Relaxed structures from a DFT study of the reaction O-H* + SiMe3(NMe2) → O-SiMe3* + HNMe2 (first ligand exchange) on amorphous InGaZnO4 with 6.9 OH per nm²

They can include metastable forms and reference structures, such as a clean host or a free molecule. Learned potentials proposed many of the starting structures, and made any amorphous part.

A slab (C3Ga12H22In12O55SiZn12), relaxed in r2SCAN+rVV10 with the first 49 atoms held:
117
Lattice="10.829 0 0 0.3179 10.7511 0 0 0 30" pbc="T T F"
H 6.159 1.301 6.038
H 9.985 6.903 6
O 6.706 1.677 6.732
H 1.831 8.44 6.737
O 10.09 6.826 6.95
O 8.868 9.608 7.05
H 6.772 5.285 7.134
O 2.513 8.651 7.381
H 3.297 10.146 7.561
Zn 3.717 7.121 7.902
Zn 6.086 3.032 8.03
O 6.423 4.947 7.963
O 2.601 5.678 8.016
In 7.698 0.346 8.124
Zn 0.766 6.134 8.088
Ga 9.493 8.29 8.071
O 3.888 10.652 8.162
O 5.386 7.717 8.442
O 4.489 2.702 9.114
O 0.259 7.92 9.051
O 1.716 3.176 9.243
Zn 1.709 9.127 9.236
Ga 4.83 9.322 9.173
O 7.258 2.042 9.269
In 2.622 1.39 9.402
H 9.552 5.044 9.396
O 10.501 5.272 9.447
O 6.345 10.305 9.376
O 8.415 7.617 9.45
In 3.377 4.463 9.578
In 6.727 6.307 9.645
O 9.246 10.389 9.787
O 0.994 0.127 9.881
O 3.435 8.629 10.243
In 5.629 1.426 10.6
O 8.09 4.944 10.619
O 4.987 5.459 10.582
Ga 10.218 0.599 10.681
O 9.913 2.411 10.734
Zn 8.079 2.971 10.749
In 10.23 7.105 10.838
In 7.68 9.351 10.783
In 0.573 3.853 10.89
O 3.678 0.929 11.12
O 2.184 5.177 11.183
Zn 4.381 7.154 11.381
O 6.287 7.765 11.385
O 6.467 2.804 11.964
Zn 2.419 8.977 11.968
O 0.567 8.503 11.881
O 6.586 0.077 11.969
O 1.54 2.357 12.113
O 10.4 5.539 12.214
Zn 5.677 4.579 12.287
Ga 8.679 4.977 12.437
O 8.77 8.322 12.436
O 9.962 0.346 12.521
Ga 2.895 1.191 12.863
O 3.294 7.316 12.902
Ga 7.123 7.546 13.087
Ga 10.278 9.34 13.075
O 8.905 3.296 13.192
O 7.183 5.717 13.213
In 2.301 5.427 13.279
O 3.043 10.107 13.328
In 10.756 2.181 13.444
In 6.539 1.257 13.595
O 4.259 4.605 13.653
O 4.45 1.646 13.881
Zn 4.094 8.608 14.149
O 5.996 8.49 14.179
O 1.643 1.345 14.455
O 0.941 4.055 14.517
Ga 4.738 3.241 14.752
O 10.817 9.623 14.816
O 1.363 6.55 14.874
O 6.6 2.934 15.013
Ga 8.4 3.344 14.998
O 7.428 0.034 15.058
Zn 1.897 10.3 15.184
H 1.878 7.262 15.31
O 9.737 2.101 15.432
O 8.365 7.91 15.421
O 9.106 4.924 15.546
Ga 7.024 9.176 15.557
Zn 9.228 0.304 15.728
O 2.912 8.687 15.738
Ga 0.193 5.329 15.759
In 1.508 2.574 16.09
Zn 10.268 8.412 16.203
O 3.636 3.192 16.273
Ga 8.458 6.383 16.481
H 3.384 8.757 16.575
H 3.736 3.963 16.843
O 10.285 6.681 16.927
O 1.422 0.678 17.004
O 6.075 9.072 17.102
O 0.879 4.236 17.212
O 9.953 10.024 17.341
H 0.647 0.435 17.53
H 5.952 9.925 17.528
O 7.061 6.117 17.559
H 6.596 6.957 17.683
H 9.289 9.948 18.031
H 3.108 6.091 18.294
H 1.606 7.025 18.385
Si 1.15 4.645 18.812
C 2.167 6.207 18.841
H 3.075 3.054 19.046
H 9.791 5.679 19.308
H 1.554 2.284 19.484
C 2.115 3.221 19.543
H 9.755 3.941 19.626
C 10.366 4.844 19.71
H 2.421 6.497 19.864
H 2.328 3.409 20.598
H 10.537 5.028 20.774
